Relaxed point defects in Zn2Sc2O5 (R3m)

Each is one defect in a periodic cell, named by the atoms that it adds and removes. Nearby atoms may have rearranged, and its site needn't be the most stable one. Unless it was free, the lattice is the bulk crystal's, which may come from another functional.

Sc in place of one O atom (O44Sc19Zn18, charge +5), loosely relaxed in r2SCAN:
81
Lattice="-10.0241 0 0 -5.012 8.6811 0 -1.6707 -0.9646 -11.3549" pbc="T T T"
Zn -8.373 -0.96 -11.35
Zn -11.084 -0.61 -11.294
Zn -5.634 -0.616 -11.321
Zn -10.032 1.913 -11.35
Zn -6.685 1.929 -11.349
Zn -8.363 4.115 -11.316
O -4.999 1.043 -10.754
O -6.608 3.83 -10.753
O -13.366 3.86 -10.775
O -11.708 1.042 -10.702
O -8.353 0.966 -10.741
O -10.108 3.811 -10.749
O -14.976 6.705 -10.704
O -11.778 6.705 -10.75
O -8.356 4.978 -8.808
O -9.883 7.629 -8.804
Sc -13.364 3.86 -8.652
O -6.816 7.637 -8.74
Sc -4.99 0.928 -8.603
Sc -8.35 0.964 -8.588
O -10.039 1.929 -8.583
O -6.661 1.936 -8.626
O -3.334 1.917 -8.583
Sc -10.009 3.885 -8.589
Sc -6.702 3.89 -8.602
O -11.684 4.826 -8.627
O -5.019 4.833 -8.583
Sc -11.661 6.75 -8.588
O -13.368 7.697 -8.582
Sc -11.71 0.928 -8.524
Sc -15.074 6.757 -8.524
Sc -8.362 6.741 -7.972
O -5.011 0.943 -6.497
O -8.344 0.972 -6.466
O -13.357 3.866 -6.485
O -10.004 3.882 -6.488
O -6.706 3.873 -6.497
O -11.665 6.759 -6.489
O -11.701 0.924 -6.392
O -15.077 6.769 -6.397
Zn -6.679 1.934 -5.961
O -8.358 6.749 -5.99
Zn -9.999 1.945 -5.929
Zn -3.369 1.965 -5.922
Zn -11.706 4.82 -5.883
Zn -4.999 4.787 -5.921
Zn -13.342 7.733 -5.93
Zn -8.353 4.667 -5.796
Zn -10.159 7.8 -5.799
Zn -6.599 7.767 -5.684
O -6.672 1.935 -3.962
O -9.992 1.932 -3.944
O -3.384 1.922 -3.936
O -8.315 4.744 -3.873
O -11.685 4.827 -3.919
O -5.042 4.791 -3.935
O -13.349 7.741 -3.944
O -10.074 7.787 -3.875
O -6.657 7.731 -3.696
Sc -8.498 6.668 -3.257
Sc -1.67 1.155 -3.172
Sc -4.848 6.656 -3.166
Sc -8.296 0.996 -3.018
Sc -5.077 1.015 -2.978
Sc -6.67 3.775 -2.977
Sc -3.326 3.867 -2.954
Sc -10.03 3.862 -2.91
Sc -11.694 6.743 -2.913
O -11.695 2.876 -1.988
O -13.38 5.794 -1.987
O -9.988 5.807 -2.008
O -6.707 0.046 -1.946
O -8.324 2.846 -1.946
O -5.03 2.882 -1.948
O -3.243 -0.051 -1.771
O -6.679 5.904 -1.766
O -10.113 -0.05 -1.748
Sc -6.683 7.722 -1.052
Zn -10.06 5.769 -0.051
Zn -11.684 2.935 -0.028
Zn -13.329 5.781 -0.028

Sc in place of one O atom (O44Sc19Zn18, charge -1), loosely relaxed in r2SCAN:
81
Lattice="-10.0241 0 0 -5.012 8.6811 0 -1.6707 -0.9646 -11.3549" pbc="T T T"
Zn -8.377 -0.929 -11.342
Zn -3.337 1.828 -11.345
Zn -10.013 1.897 -11.338
Zn -6.717 1.909 -11.349
Zn -5.059 4.855 -11.343
Zn -11.58 -0.926 -11.183
Zn -5.173 -0.883 -11.119
Zn -8.321 4.663 -11.146
O -13.343 3.852 -10.826
O -8.355 0.963 -10.669
O -10.085 3.721 -10.652
O -11.627 1.064 -10.615
O -5.088 1.102 -10.63
O -6.589 3.727 -10.641
O -14.901 6.744 -10.625
O -11.872 6.75 -10.636
Sc -8.357 6.756 -9.413
Sc -13.352 3.856 -8.777
Sc -5.009 0.932 -8.553
Sc -8.357 0.964 -8.561
Sc -9.997 3.887 -8.568
Sc -6.705 3.889 -8.56
O -11.686 4.819 -8.568
Sc -11.674 6.753 -8.555
Sc -11.711 0.914 -8.535
O -6.688 1.933 -8.457
O -3.337 1.925 -8.516
O -5 4.819 -8.531
Sc -15.094 6.758 -8.546
O -9.913 7.645 -8.46
O -10.032 1.922 -8.422
O -8.349 4.971 -8.437
O -13.387 7.712 -8.433
O -6.838 7.628 -8.342
O -13.34 3.875 -6.532
O -11.698 0.992 -6.364
O -8.338 0.97 -6.408
O -5.025 0.973 -6.431
O -10.049 3.875 -6.44
O -6.675 3.852 -6.435
O -15.02 6.732 -6.382
O -11.706 6.722 -6.439
Zn -3.372 1.991 -5.957
Zn -6.689 7.711 -5.975
Zn -6.684 1.938 -5.86
Zn -9.99 1.96 -5.908
Zn -8.361 4.786 -5.949
Zn -4.972 4.772 -5.95
Zn -13.341 7.728 -5.904
Zn -10.075 7.729 -5.948
Zn -11.724 4.804 -5.848
O -8.385 6.743 -5.712
O -3.382 2.014 -3.986
O -4.964 4.756 -3.977
O -6.561 7.78 -3.952
O -6.691 1.931 -3.907
O -9.974 1.979 -3.942
O -8.369 4.664 -3.941
O -11.698 4.821 -3.885
O -13.305 7.734 -3.94
O -10.182 7.785 -3.947
Sc -8.412 6.728 -3.537
Sc -1.678 1.105 -3.253
Sc -4.895 6.681 -3.222
Sc -5.029 0.969 -2.964
Sc -6.691 3.849 -2.955
Sc -8.35 0.97 -2.937
Sc -10.006 3.881 -2.89
Sc -3.335 3.863 -2.902
Sc -11.671 6.759 -2.894
O -3.305 -0.003 -2.156
O -6.659 5.826 -2.12
O -10.046 -0.015 -1.98
O -11.7 2.849 -1.964
O -13.398 5.804 -1.959
O -9.982 5.817 -2.011
O -6.696 0.035 -1.922
O -8.33 2.867 -1.921
O -5.022 2.888 -1.938
Sc -6.754 7.698 -1.243
Zn -9.907 5.851 -0.037

Sc in place of one O atom (O44Sc19Zn18, charge +2, atomic moments summing to 0.7 μB), loosely relaxed in r2SCAN:
81
Lattice="-10.0241 0 0 -5.012 8.6811 0 -1.6707 -0.9646 -11.3549" pbc="T T T"
Zn -8.46 -0.954 -11.341
Zn -10.03 1.884 -11.346
Zn -6.719 1.968 -11.338
Zn -5.259 -0.855 -11.206
Zn -8.424 4.864 -11.05
Zn -6.813 7.713 -10.878
O -13.398 3.855 -10.83
O -8.353 0.956 -10.71
O -5.04 1.028 -10.73
O -10.074 3.775 -10.707
O -6.694 3.862 -10.724
O -11.816 6.744 -10.729
O -11.675 1.039 -10.608
O -15.052 6.755 -10.638
Sc -13.377 3.855 -8.749
O -9.948 7.654 -8.717
Sc -5.002 0.941 -8.628
Sc -8.341 0.96 -8.617
O -6.665 1.926 -8.59
Sc -10.035 3.857 -8.628
Sc -6.691 3.863 -8.628
O -11.706 4.811 -8.62
O -8.362 4.9 -8.632
Sc -11.69 6.736 -8.627
Sc -11.701 0.972 -8.521
O -3.347 1.93 -8.518
O -5.016 4.825 -8.524
Sc -15.056 6.75 -8.532
O -13.371 7.702 -8.484
O -6.774 7.679 -8.547
O -10.013 1.919 -8.443
Sc -8.393 6.736 -8.037
O -5.014 0.942 -6.496
O -8.306 0.973 -6.465
O -6.691 3.844 -6.492
O -13.334 3.87 -6.529
O -10.028 3.9 -6.495
O -11.645 6.728 -6.508
O -15.053 6.752 -6.36
O -11.698 0.964 -6.347
O -8.378 6.731 -6.063
Zn -9.96 1.965 -5.971
Zn -4.983 4.751 -5.963
Zn -13.304 7.733 -5.969
Zn -6.664 1.929 -5.876
Zn -3.388 1.988 -5.942
Zn -11.708 4.81 -5.873
Zn -8.351 4.636 -5.828
Zn -10.17 7.8 -5.807
Zn -6.617 7.764 -5.771
O -9.945 2.013 -4.002
O -3.377 1.953 -3.961
O -4.965 4.737 -3.991
O -13.239 7.708 -4.007
O -6.63 1.933 -3.915
O -8.337 4.715 -3.911
O -11.676 4.823 -3.91
O -10.066 7.768 -3.89
O -6.711 7.752 -3.821
Sc -1.602 1.163 -3.295
Sc -8.465 6.634 -3.286
Sc -4.809 6.658 -3.298
Sc -8.314 0.965 -2.946
Sc -5.034 1 -2.91
Sc -6.643 3.835 -2.901
Sc -10 3.852 -2.895
Sc -3.316 3.853 -2.936
Sc -11.672 6.75 -2.901
O -9.99 -0.027 -2.112
O -11.662 2.843 -2.005
O -13.39 5.814 -2.007
O -9.966 5.795 -2.003
O -6.625 5.826 -2.037
O -6.691 0.015 -1.93
O -8.324 2.86 -1.935
O -4.99 2.897 -1.93
O -3.307 -0.009 -1.845
Sc -6.62 7.746 -1.389
Zn -1.65 2.837 -0.037
Zn -9.998 5.789 -0.035
Zn -3.405 5.835 -0.036

Sc in place of one O atom (O44Sc19Zn18, charge +4, atomic moments summing to 0.5 μB), loosely relaxed in r2SCAN:
81
Lattice="-10.0241 0 0 -5.012 8.6811 0 -1.6707 -0.9646 -11.3549" pbc="T T T"
Zn -8.379 -0.947 -11.344
Zn -5.403 -0.74 -11.256
Zn -10.023 1.898 -11.344
Zn -6.693 1.922 -11.343
Zn -8.357 4.36 -11.259
Zn -11.313 -0.742 -11.233
O -13.357 3.863 -10.801
O -11.693 1.03 -10.674
O -8.353 0.965 -10.724
O -5.011 1.043 -10.734
O -10.091 3.797 -10.74
O -6.614 3.82 -10.735
O -14.978 6.722 -10.679
O -11.779 6.728 -10.741
Sc -13.36 3.863 -8.688
O -8.356 4.951 -8.729
O -9.909 7.646 -8.719
Sc -4.997 0.941 -8.607
Sc -8.351 0.965 -8.597
O -6.669 1.934 -8.599
O -3.335 1.924 -8.557
Sc -10.017 3.875 -8.608
Sc -6.695 3.88 -8.609
O -11.685 4.827 -8.624
O -5.013 4.829 -8.56
Sc -11.674 6.75 -8.606
O -6.808 7.642 -8.644
Sc -11.712 0.931 -8.526
O -10.04 1.923 -8.538
Sc -15.072 6.754 -8.528
O -13.375 7.702 -8.535
Sc -8.375 6.735 -7.957
O -8.329 0.981 -6.461
O -5.017 0.96 -6.489
O -13.343 3.876 -6.508
O -10.018 3.889 -6.494
O -6.695 3.862 -6.491
O -11.667 6.744 -6.494
O -11.702 0.933 -6.367
O -15.071 6.765 -6.374
Zn -9.986 1.954 -5.954
O -8.369 6.745 -5.958
Zn -13.329 7.741 -5.955
Zn -6.676 1.938 -5.903
Zn -3.376 1.983 -5.946
Zn -11.707 4.82 -5.871
Zn -4.989 4.773 -5.947
Zn -8.352 4.632 -5.813
Zn -10.193 7.822 -5.813
Zn -6.596 7.769 -5.694
O -9.984 1.959 -3.968
O -3.393 1.955 -3.96
O -5.016 4.766 -3.962
O -13.32 7.736 -3.969
O -6.674 1.934 -3.922
O -8.332 4.712 -3.895
O -11.687 4.827 -3.906
O -10.11 7.789 -3.895
O -6.658 7.728 -3.704
Sc -8.524 6.653 -3.368
Sc -1.673 1.192 -3.229
Sc -4.814 6.635 -3.227
Sc -8.309 0.989 -2.978
Sc -5.064 1.008 -2.929
Sc -6.669 3.791 -2.93
Sc -10.022 3.857 -2.899
Sc -3.332 3.863 -2.939
Sc -11.694 6.752 -2.901
O -11.694 2.863 -1.986
O -13.391 5.802 -1.986
O -9.967 5.82 -2.026
O -6.71 0.034 -1.938
O -3.31 0.006 -1.857
O -8.335 2.852 -1.937
O -5.018 2.889 -1.939
O -6.663 5.81 -1.852
O -10.05 -0.016 -1.825
Sc -6.694 7.711 -1.333
Zn -10.024 5.79 -0.053
Zn -11.681 2.903 -0.013
Zn -13.352 5.796 -0.013

Sc in place of one Zn atom (O95Sc39Zn37, charge +1), relaxed in r2SCAN:
171
Lattice="-3.3414 -7.7165 11.3549 -8.3534 -0.9646 -11.3549 5.012 -6.752 -11.3549" pbc="T T T"
O -3.341 -7.718 -19.681
O -5.051 -8.704 -17.809
O -3.34 -5.743 -17.81
Sc -3.34 -7.717 -17.341
Zn -5.039 -10.659 -17.221
Zn 0.057 -7.716 -17.223
Zn -5.039 -4.774 -17.223
O -5.013 -10.609 -15.275
O -3.34 -7.718 -15.341
O 0 -7.721 -15.276
O -5.009 -4.823 -15.276
Sc -3.34 -11.579 -14.3
Sc -5.032 -8.694 -14.275
Sc -1.649 -8.695 -14.277
Sc -6.685 -5.787 -14.3
Sc -3.342 -5.764 -14.277
Sc 0.002 -5.787 -14.3
O -5.015 -12.544 -13.305
O -3.342 -9.637 -13.308
O -5.002 -6.757 -13.307
O -1.678 -6.76 -13.308
O 1.676 -6.755 -13.304
O -6.684 -3.854 -13.305
Zn -4.996 -12.533 -11.361
Zn -3.341 -9.645 -11.353
Zn -5.011 -6.753 -11.352
Zn -1.672 -6.753 -11.353
Zn 1.656 -6.742 -11.36
Zn -6.685 -3.876 -11.361
Zn -6.684 -9.643 -11.344
Zn -0.001 -9.648 -11.344
Zn -3.339 -3.859 -11.344
O -6.68 -13.535 -10.736
O -5.013 -10.618 -10.732
O -1.672 -10.612 -10.736
O -6.683 -7.714 -10.735
O -3.341 -7.717 -10.735
O 0.007 -7.714 -10.733
O 3.366 -7.7 -10.735
O -5.017 -4.818 -10.733
O -1.668 -4.824 -10.736
O -6.709 -1.916 -10.736
Sc -6.682 -13.499 -8.673
Sc 3.336 -7.72 -8.672
Sc -6.678 -1.934 -8.672
Sc -3.344 -13.506 -8.603
O -5.019 -12.542 -8.583
O -1.676 -12.545 -8.597
Sc -5.014 -10.609 -8.609
Sc -1.674 -10.616 -8.612
O -6.683 -9.643 -8.601
O -3.342 -9.648 -8.604
O -0.003 -9.649 -8.601
Sc -6.684 -7.712 -8.611
Sc -3.341 -7.718 -8.61
Sc -0.002 -7.72 -8.609
O -5.011 -6.752 -8.604
O -1.669 -6.753 -8.604
O 1.675 -6.759 -8.584
O -8.354 -6.745 -8.596
Sc -8.353 -4.82 -8.605
Sc -5.008 -4.824 -8.61
Sc -1.666 -4.824 -8.612
Sc 1.674 -4.825 -8.604
O -6.679 -3.853 -8.585
O -3.338 -3.86 -8.602
O 0.007 -3.862 -8.597
O -3.351 -13.509 -6.467
O -8.354 -10.594 -6.476
O -5.006 -10.595 -6.474
O -1.673 -10.614 -6.476
O 1.658 -10.62 -6.476
O -6.681 -7.711 -6.476
O -3.339 -7.717 -6.474
O -0.015 -7.72 -6.474
O -8.352 -4.809 -6.468
O -4.999 -4.835 -6.474
O -1.665 -4.825 -6.476
O 1.683 -4.83 -6.467
O -6.642 -1.953 -6.455
O -3.325 -1.936 -6.476
Zn -4.983 -12.492 -5.863
Zn -1.671 -12.537 -5.882
Zn -6.679 -9.635 -5.88
Zn -3.329 -9.64 -5.875
Zn -0.008 -9.648 -5.88
Zn -5.007 -6.762 -5.873
Zn 1.617 -6.752 -5.861
Zn -8.348 -6.747 -5.886
Zn -1.679 -6.746 -5.875
Zn -6.654 -3.905 -5.863
Zn -3.333 -3.865 -5.88
Zn 0.003 -3.863 -5.883
O -5.014 -12.54 -3.918
O -1.676 -12.541 -3.93
O 1.671 -12.539 -3.936
O -10.022 -9.648 -3.936
O -6.681 -9.647 -3.925
O -3.34 -9.647 -3.921
O 0 -9.646 -3.925
O -5.011 -6.753 -3.92
O -1.67 -6.753 -3.921
O 1.671 -6.755 -3.917
O -8.35 -6.747 -3.933
O -6.68 -3.859 -3.918
O -3.342 -3.86 -3.925
O 0.004 -3.865 -3.931
O -1.672 -0.967 -3.935
Sc -0.006 -13.502 -2.965
Sc -8.355 -10.603 -2.95
Sc -10.018 -7.713 -2.967
Sc 0.001 -1.937 -2.966
Sc -5.009 -10.603 -2.942
Sc -1.67 -10.612 -2.947
Sc 1.665 -10.617 -2.95
Sc -6.683 -7.717 -2.949
Sc -3.34 -7.717 -2.942
Sc -0.008 -7.719 -2.941
Sc -5.005 -4.83 -2.941
Sc -1.67 -4.825 -2.948
Sc -3.334 -1.933 -2.95
O -6.684 -11.576 -1.943
O -3.338 -11.579 -1.946
O 0.004 -11.582 -1.948
O -8.36 -8.682 -1.949
O -5.015 -8.682 -1.944
O -1.669 -8.685 -1.944
O 1.672 -8.684 -1.942
O -6.686 -5.79 -1.947
O -3.339 -5.786 -1.944
O 0.002 -5.785 -1.946
O -5.011 -2.894 -1.942
O -1.667 -2.889 -1.948
Zn -3.341 -11.574 0.003
Zn -0.009 -11.566 -0.003
Zn -8.342 -8.678 -0.004
Zn -5.015 -8.679 0.006
Zn -1.672 -8.684 0.007
Zn -6.682 -5.789 0.002
Zn -3.338 -5.787 0.007
Zn -0.001 -5.787 0.003
Zn -1.674 -2.906 -0.004
O -1.662 -12.541 0.629
O 0.004 -9.653 0.624
O -6.69 -9.645 0.624
O -3.343 -9.648 0.619
O -8.359 -6.758 0.629
O -1.667 -6.752 0.619
O -5.012 -6.749 0.619
O -3.336 -3.852 0.625
O -0.002 -3.85 0.629
Sc -6.681 -9.648 2.746
Sc -3.339 -9.648 2.739
Sc 0.001 -9.644 2.747
Sc -5.014 -6.754 2.739
Sc -1.67 -6.75 2.74
Sc -3.343 -3.86 2.747
O 0.008 -11.578 2.772
O -8.359 -8.688 2.772
O -5.011 -8.684 2.753
O -1.669 -8.68 2.754
O -3.343 -5.789 2.753
O -1.673 -2.887 2.772
O -3.334 -9.652 4.877
O -5.018 -6.755 4.876
O -1.668 -6.744 4.876
Zn -4.996 -8.681 5.464
Zn -1.678 -8.668 5.464
Zn -3.348 -5.801 5.464
O -3.341 -7.718 9.379
Zn -3.342 -7.719 11.301

Zn in place of one Sc atom (O95Sc37Zn39, charge -1), relaxed in r2SCAN:
171
Lattice="-3.3414 -7.7165 11.3549 -8.3534 -0.9646 -11.3549 5.012 -6.752 -11.3549" pbc="T T T"
Zn -3.344 -7.716 -22.7
O -3.343 -7.716 -19.946
O -5.008 -8.679 -17.818
O -1.673 -8.679 -17.818
O -3.341 -5.789 -17.818
Zn -5.006 -10.61 -17.224
Zn -3.34 -7.714 -17.216
Zn -0.003 -7.709 -17.225
Zn -5.015 -4.827 -17.223
O -5.014 -10.607 -15.269
O -3.341 -7.716 -15.26
O -0.003 -7.719 -15.268
O -5.009 -4.823 -15.267
Sc -3.344 -11.569 -14.288
Sc -5.011 -8.678 -14.277
Sc -1.674 -8.681 -14.275
Sc -6.677 -5.788 -14.288
Sc -3.34 -5.79 -14.275
Sc -0.005 -5.792 -14.287
O -5.017 -12.541 -13.298
O -3.345 -9.652 -13.288
O -1.665 -6.751 -13.287
O 1.674 -6.755 -13.297
O -5.017 -6.746 -13.288
O -6.682 -3.853 -13.297
Zn -5.015 -12.527 -11.344
Zn -6.69 -9.643 -11.342
Zn -3.356 -9.614 -11.311
Zn -0.002 -9.649 -11.34
Zn -4.986 -6.756 -11.31
Zn -1.702 -6.777 -11.308
Zn 1.657 -6.758 -11.343
Zn -6.674 -3.863 -11.342
Zn -3.339 -3.854 -11.342
O -3.348 -7.717 -10.758
O -6.683 -13.504 -10.728
O -5.027 -10.611 -10.731
O -1.67 -10.606 -10.733
O -6.685 -7.719 -10.732
O 0.003 -7.725 -10.731
O 3.34 -7.714 -10.728
O -5.007 -4.809 -10.73
O -1.676 -4.821 -10.733
O -6.685 -1.928 -10.728
Sc -6.672 -13.497 -8.601
Sc -3.344 -13.479 -8.603
O -5.011 -12.508 -8.591
O -1.676 -12.506 -8.592
Sc -4.995 -10.56 -8.6
Sc -1.696 -10.557 -8.605
O -6.707 -9.656 -8.589
O 0.019 -9.66 -8.59
O -3.347 -9.595 -8.586
Sc -6.627 -7.722 -8.603
Zn -3.343 -7.715 -8.601
Sc -0.054 -7.726 -8.601
Sc 3.329 -7.711 -8.602
O -8.324 -6.763 -8.592
O -4.97 -6.772 -8.586
O -1.713 -6.778 -8.588
O 1.642 -6.766 -8.591
Sc -4.978 -4.862 -8.6
Sc -1.704 -4.868 -8.605
Sc -8.332 -4.832 -8.604
Sc 1.651 -4.837 -8.604
O -6.658 -3.874 -8.591
O -0.026 -3.878 -8.592
O -3.34 -3.831 -8.589
Sc -6.683 -1.941 -8.601
O -3.342 -13.5 -6.463
O -8.363 -10.616 -6.463
O -5.021 -10.615 -6.457
O -1.668 -10.608 -6.459
O 1.68 -10.613 -6.464
O -6.683 -7.718 -6.458
O 0.011 -7.721 -6.458
O -8.35 -4.819 -6.464
O -5.013 -4.809 -6.457
O -1.671 -4.816 -6.459
O 1.67 -4.824 -6.464
O -3.343 -1.917 -6.463
O -3.339 -7.712 -6.419
Zn -5.012 -12.533 -5.867
Zn -1.673 -12.526 -5.873
Zn -6.683 -9.643 -5.883
Zn -3.347 -9.615 -5.907
Zn -0.002 -9.646 -5.882
Zn -4.984 -6.755 -5.904
Zn -1.686 -6.765 -5.907
Zn 1.67 -6.753 -5.87
Zn -8.34 -6.749 -5.876
Zn -6.678 -3.857 -5.866
Zn -3.34 -3.857 -5.881
Zn -0.005 -3.866 -5.872
O -5.013 -12.545 -3.911
O -1.671 -12.545 -3.916
O 1.669 -12.542 -3.923
O -3.342 -9.657 -3.925
O -10.026 -9.644 -3.923
O -6.686 -9.645 -3.922
O 0 -9.649 -3.921
O -8.359 -6.748 -3.919
O -5.022 -6.745 -3.924
O -1.661 -6.746 -3.926
O 1.676 -6.75 -3.913
O -6.687 -3.854 -3.91
O -3.34 -3.856 -3.921
O 0.005 -3.855 -3.916
O -1.668 -0.964 -3.923
Sc -6.681 -7.711 -2.951
Sc -3.342 -7.716 -2.975
Sc -0.004 -7.714 -2.951
Sc -1.668 -4.827 -2.95
Sc -0.002 -13.505 -2.942
Sc -8.351 -10.607 -2.943
Sc -5.009 -10.607 -2.95
Sc -1.677 -10.61 -2.95
Sc 1.667 -10.609 -2.943
Sc -10.025 -7.714 -2.943
Sc -5.012 -4.827 -2.948
Sc -3.341 -1.932 -2.943
Sc 0.001 -1.929 -2.942
O -5.011 -8.677 -1.953
O -1.675 -8.681 -1.953
O -3.338 -5.79 -1.953
O -6.683 -11.566 -1.944
O -3.341 -11.575 -1.944
O -0.001 -11.577 -1.943
O -8.356 -8.678 -1.944
O 1.663 -8.684 -1.944
O -6.684 -5.788 -1.944
O 0 -5.787 -1.945
O -5.006 -2.897 -1.943
O -1.668 -2.893 -1.944
Zn -3.354 -11.583 0.008
Zn -0.004 -11.578 0.01
Zn -8.357 -8.676 0.009
Zn -5.016 -8.672 0
Zn -1.678 -8.687 0.001
Zn -6.686 -5.772 0.009
Zn -3.335 -5.788 0.001
Zn 0.01 -5.792 0.007
Zn -1.669 -2.893 0.009
O -1.675 -12.541 0.624
O -0.011 -9.65 0.624
O -6.684 -9.633 0.624
O -3.35 -9.647 0.621
O -1.666 -6.756 0.622
O -8.355 -6.747 0.624
O -5.011 -6.743 0.622
O -3.333 -3.862 0.624
O 0.002 -3.858 0.623
Sc -3.363 -9.66 2.746
Sc -1.648 -6.762 2.746
Sc -5.015 -6.726 2.747
O -0.009 -11.594 2.764
Sc -0.013 -9.661 2.751
Sc -6.691 -9.626 2.751
O -8.368 -8.663 2.764
O -5.016 -8.659 2.762
O -1.689 -8.694 2.762
O -3.322 -5.794 2.762
Sc -3.323 -3.861 2.751
O -1.651 -2.891 2.764
O -3.345 -9.65 4.886
O -1.664 -6.751 4.886
O -5.014 -6.746 4.886
Zn -5.008 -8.675 5.476
Zn -1.677 -8.68 5.476
Zn -3.337 -5.791 5.476
O -3.341 -7.716 9.413
